Relaxed structures from a DFT study of these cases:
- a single Mo adatom on Si(111), with one CH3 on each top Si atom
- a 2-atom Mo cluster on Si(111), with one CH3 on each top Si atom
- a 3-atom Mo cluster on Si(111), with one CH3 on each top Si atom
- a 4-atom Mo cluster on Si(111), with one CH3 on each top Si atom
- a 5-atom Mo cluster on Si(111), with one CH3 on each top Si atom
- a 6-atom Mo cluster on Si(111), with one CH3 on each top Si atom

They can include metastable forms and reference structures, such as a clean host or a free molecule. Learned potentials proposed many of the starting structures, and made any amorphous part.

A slab (C9H36Mo6Si54), relaxed in r2SCAN+rVV10 with the first 27 atoms held:
105
Lattice="11.531 0 0 -5.7655 9.9861 0 0 0 29.4" pbc="T T F"
H 1.919 1.111 2
H 5.762 1.111 2
H 9.606 1.111 2
H -0.003 4.44 2
H 3.841 4.44 2
H 7.684 4.44 2
H -1.925 7.769 2
H 1.919 7.769 2
H 5.762 7.769 2
Si 1.919 1.111 3.496
Si 5.762 1.111 3.496
Si 9.606 1.111 3.496
Si -0.003 4.44 3.496
Si 3.841 4.44 3.496
Si 7.684 4.44 3.496
Si -1.925 7.769 3.496
Si 1.919 7.769 3.496
Si 5.762 7.769 3.496
Si 3.841 0.002 4.28
Si 7.684 0.002 4.28
Si 11.528 0.002 4.28
Si 1.919 3.33 4.28
Si 5.762 3.33 4.28
Si 9.606 3.33 4.28
Si -0.003 6.659 4.28
Si 3.841 6.659 4.28
Si 7.684 6.659 4.28
Si 3.833 0.011 6.627
Si 7.679 0.005 6.635
Si -1.923 3.33 6.634
Si 1.922 3.325 6.624
Si 5.768 3.336 6.635
Si -0.011 6.661 6.632
Si 3.836 6.657 6.633
Si 7.682 6.661 6.634
Si 5.754 9.983 6.634
Si 0.001 2.219 7.414
Si 3.845 2.229 7.423
Si 7.687 2.225 7.433
Si -1.931 5.55 7.428
Si 1.908 5.542 7.408
Si 5.758 5.556 7.432
Si -3.85 8.883 7.42
Si -0.018 8.887 7.412
Si 3.827 8.874 7.431
Si 0.004 2.219 9.762
Si 3.847 2.233 9.775
Si 7.681 2.231 9.791
Si 1.905 5.521 9.753
Si -1.933 5.552 9.782
Si 5.757 5.56 9.788
Si -3.849 8.894 9.771
Si -0.035 8.896 9.76
Si 3.819 8.873 9.79
Si 1.865 7.744 10.505
Si 1.93 1.124 10.579
Si 5.762 1.123 10.585
Si 9.613 1.115 10.551
Si -0.019 4.429 10.576
Si 3.831 4.452 10.582
Si 7.674 4.452 10.589
Si -1.942 7.771 10.579
Si 5.76 7.79 10.566
C 9.759 1.084 12.45
C 1.668 7.669 12.4
C 2.033 1.128 12.483
C 5.788 1.185 12.482
C -0.037 4.356 12.48
C 3.782 4.486 12.483
C 7.643 4.468 12.495
C -1.947 7.759 12.487
C 5.784 7.838 12.474
H 0.664 7.316 12.641
H 10.713 0.585 12.675
H 2.644 0.292 12.828
H 2.5 2.048 12.837
H 5.974 2.208 12.813
H 0.539 3.501 12.84
H -1.059 4.245 12.848
H 2.438 6.985 12.816
H 1.801 8.713 12.772
H 6.192 8.794 12.831
H 6.577 0.563 12.916
H 8.918 0.557 12.945
H 4.839 0.863 12.914
H 9.818 2.078 12.891
H 8.189 3.619 12.912
H 4.413 3.707 12.913
H 2.766 4.329 12.851
H 6.617 4.418 12.864
H 0.383 5.252 12.938
H 4.122 5.447 12.881
H 8.093 5.383 12.885
H -1.454 6.865 12.875
H 6.41 7.053 12.899
H 4.767 7.655 12.893
H -2.966 7.765 12.877
H -1.429 8.629 12.895
H 1.063 1.049 12.974
Mo 4.254 9.159 14.451
Mo 2.384 8.101 14.735
Mo 8.314 0.186 16.401
Mo 4.234 7.183 16.406
Mo 4.702 9.415 16.821
Mo 2.334 8.085 17.279

A slab (C9H36Mo6Si54), relaxed in r2SCAN+rVV10 with the first 27 atoms held:
105
Lattice="11.531 0 0 -5.7655 9.9861 0 0 0 29.4" pbc="T T F"
H 1.919 1.111 2
H 5.762 1.111 2
H 9.606 1.111 2
H -0.003 4.44 2
H 3.841 4.44 2
H 7.684 4.44 2
H -1.925 7.769 2
H 1.919 7.769 2
H 5.762 7.769 2
Si 1.919 1.111 3.496
Si 5.762 1.111 3.496
Si 9.606 1.111 3.496
Si -0.003 4.44 3.496
Si 3.841 4.44 3.496
Si 7.684 4.44 3.496
Si -1.925 7.769 3.496
Si 1.919 7.769 3.496
Si 5.762 7.769 3.496
Si 3.841 0.002 4.28
Si 7.684 0.002 4.28
Si 11.528 0.002 4.28
Si 1.919 3.33 4.28
Si 5.762 3.33 4.28
Si 9.606 3.33 4.28
Si -0.003 6.659 4.28
Si 3.841 6.659 4.28
Si 7.684 6.659 4.28
Si 3.838 0.007 6.627
Si 7.687 0.001 6.633
Si 1.917 3.33 6.624
Si 5.761 3.33 6.629
Si 9.604 3.331 6.631
Si -0.008 6.662 6.631
Si 3.84 6.657 6.633
Si 7.683 6.658 6.631
Si 5.763 9.984 6.631
Si -0.003 2.22 7.404
Si 3.836 2.226 7.411
Si 7.682 2.221 7.413
Si -1.927 5.55 7.416
Si 1.913 5.547 7.404
Si 5.761 5.547 7.414
Si -3.843 8.879 7.41
Si -0.007 8.885 7.408
Si 3.842 8.875 7.423
Si 0.01 2.225 9.754
Si 3.837 2.226 9.761
Si 7.672 2.228 9.766
Si 1.916 5.527 9.753
Si 5.762 5.547 9.765
Si -1.929 5.552 9.769
Si -3.844 8.879 9.759
Si -0.019 8.889 9.758
Si 3.85 8.869 9.784
Si 9.61 1.123 10.513
Si 1.9 7.754 10.494
Si 1.922 1.108 10.557
Si 5.751 1.121 10.56
Si -0.011 4.436 10.557
Si 3.84 4.444 10.561
Si 7.683 4.443 10.564
Si -1.927 7.769 10.561
Si 5.781 7.76 10.561
C 9.638 1.139 12.435
C 1.827 7.765 12.405
C 1.926 1.104 12.461
C 5.692 1.206 12.455
C -0.023 4.391 12.464
C 7.68 4.443 12.47
C 3.798 4.487 12.463
C 5.868 7.739 12.458
C -1.897 7.773 12.468
H 0.872 7.359 12.75
H 1.901 8.842 12.685
H 2.557 0.3 12.845
H 10.239 0.26 12.756
H 4.676 1.032 12.815
H 8.581 1.045 12.775
H 10.078 2.064 12.815
H 5.998 2.197 12.794
H 0.552 3.543 12.839
H -1.043 4.301 12.842
H 2.779 4.354 12.831
H 4.165 5.442 12.846
H 6.481 6.903 12.8
H 2.671 7.178 12.812
H 6.31 8.659 12.846
H 0.924 0.953 12.867
H 2.31 2.046 12.856
H 8.228 3.588 12.874
H 4.413 3.697 12.896
H 6.661 4.393 12.859
H 0.408 5.295 12.897
H 8.142 5.351 12.862
H -1.337 6.917 12.851
H 4.886 7.65 12.932
H -2.907 7.715 12.875
H -1.427 8.678 12.858
H 6.347 0.49 12.961
Mo 9.237 0.302 14.745
Mo 2.334 8.443 14.743
Mo 4.429 8.403 16.432
Mo 7.3 0.212 16.635
Mo 9.511 0.473 17.211
Mo 2.29 8.109 17.219

A slab (C9H36Mo6Si54), relaxed in r2SCAN+rVV10 with the first 27 atoms held:
105
Lattice="11.531 0 0 -5.7655 9.9861 0 0 0 29.4" pbc="T T F"
H 1.919 1.111 2
H 5.762 1.111 2
H 9.606 1.111 2
H -0.003 4.44 2
H 3.841 4.44 2
H 7.684 4.44 2
H -1.925 7.769 2
H 1.919 7.769 2
H 5.762 7.769 2
Si 1.919 1.111 3.496
Si 5.762 1.111 3.496
Si 9.606 1.111 3.496
Si -0.003 4.44 3.496
Si 3.841 4.44 3.496
Si 7.684 4.44 3.496
Si -1.925 7.769 3.496
Si 1.919 7.769 3.496
Si 5.762 7.769 3.496
Si 3.841 0.002 4.28
Si 7.684 0.002 4.28
Si 11.528 0.002 4.28
Si 1.919 3.33 4.28
Si 5.762 3.33 4.28
Si 9.606 3.33 4.28
Si -0.003 6.659 4.28
Si 3.841 6.659 4.28
Si 7.684 6.659 4.28
Si 3.841 0.005 6.623
Si 7.686 0.001 6.633
Si -1.921 3.331 6.628
Si 1.924 3.326 6.622
Si 5.762 3.33 6.623
Si -0.005 6.659 6.627
Si 3.838 6.662 6.632
Si 7.685 6.658 6.628
Si 5.756 9.982 6.633
Si 0.004 2.219 7.401
Si 3.845 2.222 7.411
Si 7.684 2.225 7.404
Si -1.925 5.549 7.413
Si 1.916 5.543 7.4
Si 5.76 5.548 7.404
Si -3.844 8.88 7.401
Si -0.006 8.881 7.405
Si 3.835 8.876 7.441
Si 0.017 2.227 9.746
Si 1.916 5.534 9.744
Si -3.832 8.89 9.747
Si 3.847 2.224 9.76
Si 7.671 2.233 9.751
Si -1.925 5.549 9.764
Si 5.762 5.536 9.75
Si -0.014 8.885 9.752
Si 3.83 8.873 9.81
Si 9.61 1.142 10.501
Si 1.883 7.743 10.534
Si 5.789 7.759 10.509
Si 1.931 1.115 10.555
Si 5.766 1.113 10.559
Si -0.005 4.436 10.553
Si 3.837 4.442 10.556
Si 7.683 4.445 10.556
Si -1.926 7.768 10.554
C 9.658 1.234 12.409
C 1.73 7.65 12.436
C 5.844 7.72 12.423
C 2.007 1.103 12.456
C 5.8 1.139 12.46
C -0.019 4.397 12.461
C 3.806 4.444 12.459
C 7.647 4.47 12.464
C -1.929 7.767 12.463
H 10.518 0.605 12.72
H 9.804 2.263 12.745
H 0.683 7.498 12.707
H 4.776 7.578 12.742
H 2.69 0.324 12.8
H 8.698 0.826 12.792
H 2.377 2.057 12.836
H 6.147 2.108 12.825
H 0.514 3.523 12.842
H 2.794 4.26 12.825
H -1.042 4.356 12.841
H 6.621 4.438 12.836
H 2.345 6.829 12.822
H 6.465 6.896 12.782
H 6.244 8.689 12.778
H 6.471 0.381 12.873
H 1.042 0.912 12.933
H 4.807 0.966 12.879
H 8.176 3.617 12.892
H 4.45 3.662 12.865
H 0.453 5.285 12.882
H 4.133 5.398 12.881
H 8.116 5.376 12.851
H -1.41 6.889 12.854
H -2.946 7.75 12.857
H 2.095 8.6 12.873
H -1.435 8.656 12.861
Mo 9.664 0.212 14.69
Mo 5.007 8.32 14.685
Mo 2.404 8.057 15.138
Mo 3.977 7.377 16.729
Mo 2.539 9.746 16.735
Mo 4.753 9.474 17.189

A slab (C9H36Mo6Si54, net moment 2 μB), relaxed in r2SCAN+rVV10 with the first 27 atoms held:
105
Lattice="11.531 0 0 -5.7655 9.9861 0 0 0 29.4" pbc="T T F"
H 1.919 1.111 2
H 5.762 1.111 2
H 9.606 1.111 2
H -0.003 4.44 2
H 3.841 4.44 2
H 7.684 4.44 2
H -1.925 7.769 2
H 1.919 7.769 2
H 5.762 7.769 2
Si 1.919 1.111 3.496
Si 5.762 1.111 3.496
Si 9.606 1.111 3.496
Si -0.003 4.44 3.496
Si 3.841 4.44 3.496
Si 7.684 4.44 3.496
Si -1.925 7.769 3.496
Si 1.919 7.769 3.496
Si 5.762 7.769 3.496
Si 3.841 0.002 4.28
Si 7.684 0.002 4.28
Si 11.528 0.002 4.28
Si 1.919 3.33 4.28
Si 5.762 3.33 4.28
Si 9.606 3.33 4.28
Si -0.003 6.659 4.28
Si 3.841 6.659 4.28
Si 7.684 6.659 4.28
Si -0.002 0.002 6.629
Si 3.842 0.003 6.631
Si 7.695 0.003 6.625
Si -1.922 3.334 6.632
Si 1.923 3.327 6.631
Si 5.767 3.325 6.629
Si -0.016 6.665 6.63
Si 3.822 6.65 6.62
Si 7.672 6.662 6.627
Si 0.001 2.223 7.414
Si 3.848 2.218 7.425
Si 7.692 2.218 7.417
Si 1.897 5.546 7.415
Si -1.94 5.555 7.415
Si 5.745 5.55 7.391
Si -3.848 8.88 7.416
Si 0.007 8.889 7.406
Si 3.846 8.863 7.402
Si 5.784 5.525 9.73
Si 3.859 8.845 9.747
Si 0.009 2.217 9.765
Si 3.856 2.217 9.781
Si 7.722 2.214 9.769
Si 1.92 5.545 9.767
Si -1.917 5.575 9.766
Si -3.837 8.882 9.768
Si 0.024 8.898 9.752
Si 9.636 1.068 10.529
Si -0.019 4.443 10.547
Si 3.842 4.441 10.549
Si 5.784 7.737 10.546
Si -1.894 7.803 10.537
Si 1.929 1.112 10.568
Si 5.792 1.123 10.579
Si 7.711 4.435 10.553
Si 1.928 7.764 10.553
H 6.477 5.167 12.349
C 9.672 0.973 12.418
H 6.705 3.456 12.379
C 7.303 4.402 12.419
C 3.65 4.452 12.439
C -1.843 7.896 12.426
C 1.923 1.112 12.477
C 5.819 1.119 12.509
C -0.255 4.458 12.453
C 5.787 7.696 12.47
C 1.914 7.768 12.46
H -0.974 3.659 12.702
H 2.876 3.736 12.724
H 9.079 0.133 12.785
H 10.692 0.848 12.787
H -0.634 5.444 12.767
H 3.325 5.432 12.794
H 1.305 6.949 12.85
H 5.081 6.927 12.82
H 6.816 7.491 12.827
H -0.835 7.737 12.812
H 1.506 8.702 12.849
H -2.184 8.873 12.776
H 1.424 0.225 12.871
H 5.347 0.228 12.924
H 2.939 1.123 12.875
H 6.86 1.139 12.864
H 9.272 1.878 12.88
H 1.403 1.987 12.87
H 5.27 1.989 12.897
H -2.499 7.153 12.911
H 2.92 7.654 12.866
H 5.477 8.645 12.909
H 4.553 4.187 13.003
H 0.646 4.263 13.036
Mo -2.629 4.708 14.008
Mo 6.657 5.719 14.328
Mo 6.953 3.223 14.528
H 8.891 2.857 14.571
Mo -3.144 6.039 16.028
Mo 8.631 3.71 16.35
Mo 6.415 4.549 16.48

A slab (C9H36Mo6Si54), relaxed in PBEsol with the first 27 atoms held:
105
Lattice="11.531 0 0 -5.7655 9.9861 0 0 0 29.4" pbc="T T F"
H 1.919 1.111 2
H 5.762 1.111 2
H 9.606 1.111 2
H -0.003 4.44 2
H 3.841 4.44 2
H 7.684 4.44 2
H -1.925 7.769 2
H 1.919 7.769 2
H 5.762 7.769 2
Si 1.919 1.111 3.496
Si 5.762 1.111 3.496
Si 9.606 1.111 3.496
Si -0.003 4.44 3.496
Si 3.841 4.44 3.496
Si 7.684 4.44 3.496
Si -1.925 7.769 3.496
Si 1.919 7.769 3.496
Si 5.762 7.769 3.496
Si 3.841 0.002 4.28
Si 7.684 0.002 4.28
Si 11.528 0.002 4.28
Si 1.919 3.33 4.28
Si 5.762 3.33 4.28
Si 9.606 3.33 4.28
Si -0.003 6.659 4.28
Si 3.841 6.659 4.28
Si 7.684 6.659 4.28
Si 3.842 0.008 6.621
Si 7.69 0 6.629
Si 1.918 3.33 6.62
Si 5.763 3.33 6.624
Si 9.606 3.33 6.625
Si -0.006 6.664 6.625
Si 3.841 6.657 6.627
Si 7.684 6.658 6.624
Si 5.764 9.983 6.626
Si -0.002 2.218 7.397
Si 3.839 2.226 7.404
Si 7.685 2.22 7.408
Si -1.925 5.549 7.406
Si 1.914 5.548 7.397
Si 5.763 5.547 7.406
Si -3.84 8.879 7.401
Si -0.004 8.886 7.403
Si 3.845 8.874 7.42
Si 0.015 2.223 9.742
Si 3.841 2.223 9.748
Si 1.918 5.524 9.743
Si -3.843 8.877 9.744
Si -0.017 8.888 9.749
Si 7.674 2.224 9.756
Si -1.927 5.55 9.753
Si 5.764 5.545 9.752
Si 3.854 8.866 9.778
Si 1.926 1.105 10.544
Si 9.615 1.121 10.505
Si -0.011 4.434 10.542
Si 3.843 4.44 10.549
Si -1.926 7.767 10.547
Si 1.902 7.751 10.487
Si 5.754 1.119 10.553
Si 7.686 4.441 10.55
Si 5.787 7.755 10.555
C 1.942 1.103 12.447
C 9.645 1.131 12.428
C 5.688 1.225 12.447
C -0.026 4.384 12.448
C 3.799 4.489 12.45
C 1.836 7.769 12.4
C 7.688 4.448 12.456
C 5.904 7.736 12.45
C -1.894 7.767 12.452
H 10.264 0.238 12.741
H 1.847 8.871 12.666
H 2.615 0.317 12.825
H 4.673 1 12.81
H 8.567 1.021 12.761
H 2.297 2.069 12.838
H 10.082 2.072 12.808
H 5.938 2.25 12.762
H 0.589 3.551 12.823
H -1.052 4.25 12.824
H 2.778 4.313 12.821
H 6.662 4.373 12.85
H 8.132 5.379 12.842
H 4.13 5.468 12.832
H -1.299 6.923 12.834
H 6.527 6.889 12.778
H 2.736 7.23 12.798
H 0.901 7.299 12.754
H -1.45 8.696 12.844
H 6.365 8.665 12.824
H 0.942 0.911 12.868
H 8.263 3.602 12.865
H 4.453 3.718 12.886
H 0.37 5.313 12.888
H -2.912 7.674 12.863
H 6.392 0.555 12.978
H 4.923 7.659 12.958
Mo 9.253 0.308 14.645
Mo 2.344 8.443 14.643
Mo 4.438 8.404 16.323
Mo 7.32 0.209 16.534
Mo 9.526 0.467 17.106
Mo 2.31 8.113 17.118

A slab (C9H36Mo6Si54), relaxed in rev-vdW-DF2 with the first 27 atoms held:
105
Lattice="11.531 0 0 -5.7655 9.9861 0 0 0 29.4" pbc="T T F"
H 1.919 1.111 2
H 5.762 1.111 2
H 9.606 1.111 2
H -0.003 4.44 2
H 3.841 4.44 2
H 7.684 4.44 2
H -1.925 7.769 2
H 1.919 7.769 2
H 5.762 7.769 2
Si 1.919 1.111 3.496
Si 5.762 1.111 3.496
Si 9.606 1.111 3.496
Si -0.003 4.44 3.496
Si 3.841 4.44 3.496
Si 7.684 4.44 3.496
Si -1.925 7.769 3.496
Si 1.919 7.769 3.496
Si 5.762 7.769 3.496
Si 3.841 0.002 4.28
Si 7.684 0.002 4.28
Si 11.528 0.002 4.28
Si 1.919 3.33 4.28
Si 5.762 3.33 4.28
Si 9.606 3.33 4.28
Si -0.003 6.659 4.28
Si 3.841 6.659 4.28
Si 7.684 6.659 4.28
Si 3.84 0.007 6.633
Si 7.688 0.001 6.639
Si 1.918 3.33 6.63
Si 5.762 3.33 6.635
Si 9.605 3.331 6.637
Si -0.007 6.662 6.637
Si 3.841 6.657 6.638
Si 7.684 6.658 6.636
Si 5.765 9.983 6.637
Si -0.002 2.219 7.42
Si 3.838 2.226 7.427
Si 7.684 2.22 7.429
Si -1.925 5.549 7.432
Si 1.914 5.547 7.419
Si 5.763 5.546 7.43
Si -3.841 8.878 7.425
Si -0.005 8.884 7.424
Si 3.844 8.874 7.438
Si 0.013 2.223 9.774
Si 3.84 2.224 9.782
Si 7.674 2.225 9.787
Si -1.926 5.55 9.79
Si 1.918 5.525 9.774
Si 5.764 5.545 9.786
Si -3.841 8.877 9.779
Si -0.017 8.888 9.779
Si 3.854 8.867 9.804
Si 9.613 1.12 10.541
Si 1.905 7.753 10.523
Si 1.925 1.106 10.585
Si 5.754 1.119 10.588
Si -0.009 4.434 10.585
Si 3.842 4.442 10.589
Si 7.686 4.441 10.592
Si -1.924 7.768 10.589
Si 5.785 7.757 10.589
C 1.836 7.761 12.445
C 1.932 1.103 12.499
C 9.644 1.137 12.473
C 5.698 1.205 12.493
C -0.019 4.39 12.501
C 7.688 4.441 12.508
C 3.802 4.491 12.501
C 5.873 7.739 12.494
C -1.891 7.774 12.505
H 1.884 8.847 12.727
H 10.266 0.263 12.796
H 8.58 1.026 12.816
H 10.073 2.079 12.849
H 5.979 2.212 12.832
H 6.503 6.906 12.839
H 2.702 7.189 12.848
H 0.886 7.325 12.791
H 2.587 0.309 12.885
H 0.926 0.928 12.909
H 4.683 1 12.861
H 2.296 2.062 12.894
H 0.581 3.55 12.879
H 8.258 3.591 12.912
H 4.442 3.712 12.938
H -1.044 4.275 12.883
H 2.78 4.333 12.875
H 6.664 4.37 12.903
H 0.393 5.311 12.935
H 8.137 5.364 12.901
H 4.15 5.462 12.882
H -1.306 6.925 12.89
H -2.906 7.693 12.919
H -1.437 8.697 12.894
H 6.305 8.672 12.882
H 6.382 0.504 13
H 4.886 7.635 12.973
Mo 9.252 0.306 14.788
Mo 2.343 8.437 14.784
Mo 4.446 8.397 16.491
Mo 7.3 0.214 16.69
Mo 9.522 0.477 17.264
Mo 2.295 8.102 17.272
